Relaxed crystal structures

Zr2TaC3 (Pnma), relaxed in r2SCAN:
{"group": "Pnma", "cell": {"a": 6.532, "b": 4.621, "c": 9.795}, "sites": [["Zr", "4c", 0.1268, 0.25, 0.0834], ["Zr", "4c", 0.1242, 0.25, 0.7511], ["Ta", "4c", 0.1248, 0.25, 0.4167], ["C", "4c", 0.3815, 0.25, 0.9202], ["C", "4c", 0.3753, 0.25, 0.2501], ["C", "4c", 0.3665, 0.25, 0.5791]]}

Hf2NbC3 (Pnma), relaxed in r2SCAN:
{"group": "Pnma", "cell": {"a": 6.478, "b": 4.583, "c": 9.721}, "sites": [["Hf", "4c", 0.1266, 0.25, 0.0829], ["Hf", "4c", 0.1239, 0.25, 0.7507], ["Nb", "4c", 0.124, 0.25, 0.4156], ["C", "4c", 0.3778, 0.25, 0.9183], ["C", "4c", 0.3753, 0.25, 0.2494], ["C", "4c", 0.3719, 0.25, 0.5821]]}

Ti2VC3 (Pnma), relaxed in r2SCAN:
{"group": "Pnma", "cell": {"a": 6.026, "b": 4.267, "c": 9.04}, "sites": [["Ti", "4c", 0.1275, 0.25, 0.0829], ["Ti", "4c", 0.1232, 0.25, 0.7511], ["V", "4c", 0.1247, 0.25, 0.4146], ["C", "4c", 0.3788, 0.25, 0.9187], ["C", "4c", 0.3756, 0.25, 0.2496], ["C", "4c", 0.3712, 0.25, 0.5816]]}
